Relaxed surfaces of Rh2Si (I4/mcm)

Miller indices refer to the conventional cell with roughly a = 5.7 Å, c = 5.0 Å. A slab's termination, or an adsorbate's site, needn't be the most stable one. Unless it was free, the lattice is the bulk crystal's, which may come from another functional.

A (112) slab (20 Rh and 10 Si atoms), relaxed in r2SCAN:
30
Lattice="4.7053 0 0 0 7.994 0 0 0 24.1664" pbc="T T F"
Rh 0.78 1.998 7.487
Si 1.948 0.025 7.761
Si 1.948 3.972 7.761
Rh 4.271 4.684 7.99
Rh 4.271 7.307 7.99
Rh 3.242 1.998 8.582
Rh 1.981 5.995 9.092
Rh 0.945 0.671 10.003
Rh 0.945 3.326 10.003
Si 3.247 4.019 9.966
Si 3.247 7.972 9.966
Rh 4.5 5.995 10.656
Rh 3.349 1.998 11.372
Si 4.585 4.004 12.083
Rh 2.232 4.695 12.083
Rh 2.232 7.296 12.083
Si 4.585 7.987 12.083
Rh 1.116 1.998 12.794
Rh 4.67 5.995 13.511
Rh 3.52 0.671 14.164
Rh 3.52 3.326 14.164
Si 1.218 4.019 14.201
Si 1.218 7.972 14.201
Rh 2.484 5.995 15.075
Rh 1.223 1.998 15.584
Rh 0.194 4.684 16.177
Rh 0.194 7.307 16.177
Si 2.517 0.025 16.405
Si 2.517 3.972 16.405
Rh 3.685 1.998 16.679

A (101) slab (16 Rh and 8 Si atoms), relaxed in r2SCAN:
24
Lattice="4.7053 0 0 -1.31 4.5193 0 0 0 28.0326" pbc="T T F"
Rh 0.689 1.98 7.318
Si -0.694 4.05 7.419
Rh 3.01 0.093 7.903
Rh 3.022 2.421 9.007
Si 0.666 3.047 9.346
Rh 0.729 0.563 9.699
Rh 1.897 4.495 10.927
Si 1.964 2.053 11.205
Rh -0.382 2.665 11.511
Rh 0.912 0.462 12.769
Si 3.274 1.079 13.086
Rh 2.039 3.156 13.401
Rh -0.194 2.529 14.632
Si 4.586 0.086 14.946
Rh 2.243 0.703 15.263
Rh 2.226 3.019 16.522
Si -0.119 3.631 16.827
Rh -0.052 1.189 17.106
Rh 2.426 0.602 18.333
Si 1.179 2.637 18.687
Rh 3.528 3.263 19.025
Rh 0.145 1.072 20.129
Si 2.539 1.634 20.614
Rh 1.156 3.705 20.714

A (211) slab (20 Rh and 10 Si atoms), relaxed in r2SCAN:
30
Lattice="4.7053 0 0 -0.7752 7.4838 0 0 0 24.4775" pbc="T T F"
Si 2.194 4.88 7.264
Rh 0.529 0.76 7.601
Rh 2.962 2.623 7.681
Rh -0.185 5.122 7.767
Si 0.669 3.021 8.142
Rh 2.012 7.042 8.146
Si 4.023 1.289 9.454
Rh 1.896 4.663 9.668
Rh 1.692 1.608 10.016
Rh -0.416 6.566 9.978
Rh 4.139 3.515 10.355
Si 1.944 6.939 10.533
Si 0.644 5.174 11.697
Rh 3.983 1.104 11.861
Rh 1.711 3.012 12.213
Rh 2.994 5.526 12.264
Rh 0.723 7.435 12.616
Si 4.061 3.365 12.781
Si 2.761 1.6 13.945
Rh 0.567 5.024 14.123
Rh 0.416 1.973 14.5
Rh 3.013 6.931 14.462
Rh 2.81 3.876 14.809
Si 0.683 7.25 15.024
Rh 2.694 1.497 16.332
Si 4.036 5.517 16.335
Rh 0.185 3.417 16.711
Rh 1.744 5.916 16.796
Rh 0.247 0.296 16.877
Si 2.511 3.659 17.213

A (110) slab (16 Rh and 8 Si atoms), relaxed in r2SCAN with the first 9 atoms held:
24
Lattice="4.7053 0 0 -2.0852 4.218 0 0 0 29.0105" pbc="T T F"
Rh 3.008 1.055 12.484
Si 0.655 1.055 13.165
Si 1.965 3.164 13.165
Rh -0.388 3.164 13.847
Rh 4.127 0.359 15.164
Rh 1.889 1.75 15.164
Rh -0.388 3.164 16.481
Si 0.655 1.055 17.162
Si 1.965 3.164 17.162
Rh 4.124 0.361 7.333
Rh 1.892 1.748 7.333
Rh -0.388 3.164 8.428
Si 0.655 1.055 9.177
Si 1.965 3.164 9.177
Rh 3.008 1.055 9.897
Rh 0.722 2.475 11.174
Rh -1.497 3.853 11.174
Rh 3.008 1.055 17.845
Rh 0.737 2.465 19.163
Rh -1.512 3.862 19.163
Rh 3.008 1.055 20.496
Si 0.655 1.055 21.193
Si 1.965 3.164 21.193
Rh -0.388 3.164 21.73

A (312) slab (32 Rh and 16 Si atoms), relaxed in r2SCAN:
48
Lattice="4.7053 0 0 0.5349 11.622 0 0 0 25.9452" pbc="T T F"
Si 3.505 9.42 7.331
Rh 2.741 0.111 7.821
Rh 1.113 9.689 7.819
Rh 4.279 7.226 8.096
Rh 1.813 5.374 8.384
Si 4.135 2.01 8.502
Si 2.003 7.704 8.484
Rh 1.743 2.466 9.09
Rh 4.076 4.317 9.109
Rh 0.396 0.023 9.563
Rh 3.237 9.623 9.699
Si 2.746 0.497 10.072
Si 0.623 6.299 10.094
Rh 3.007 6.719 10.591
Rh 0.771 8.653 10.569
Rh 3.971 2.336 11.05
Rh 1.649 4.238 11.023
Si 4.018 4.72 11.496
Si 1.973 10.572 11.522
Rh 1.499 1.339 12.01
Rh 4.334 11.035 12.005
Rh 0.588 6.605 12.502
Rh 3.035 8.541 12.478
Si 2.725 3.201 12.977
Si 0.67 9.014 12.968
Rh 2.807 5.61 13.443
Rh 0.36 3.674 13.467
Rh 3.767 1.181 13.94
Rh 1.896 10.876 13.935
Si 1.422 1.643 14.423
Si 4.083 7.495 14.45
Rh 1.746 7.977 14.922
Rh 4.129 9.88 14.896
Rh 2.624 3.562 15.376
Rh 0.388 5.497 15.354
Si 0.114 0.096 15.873
Si 2.772 5.917 15.851
Rh 0.158 2.592 16.246
Rh 2.465 0.571 16.382
Rh 4.024 7.898 16.836
Rh 1.652 9.749 16.856
Si 3.966 10.205 17.443
Si 1.392 4.511 17.461
Rh 1.583 6.842 17.561
Rh 3.821 4.989 17.85
Rh 0.12 0.482 18.124
Rh 2.282 2.526 18.126
Si 4.596 2.796 18.614
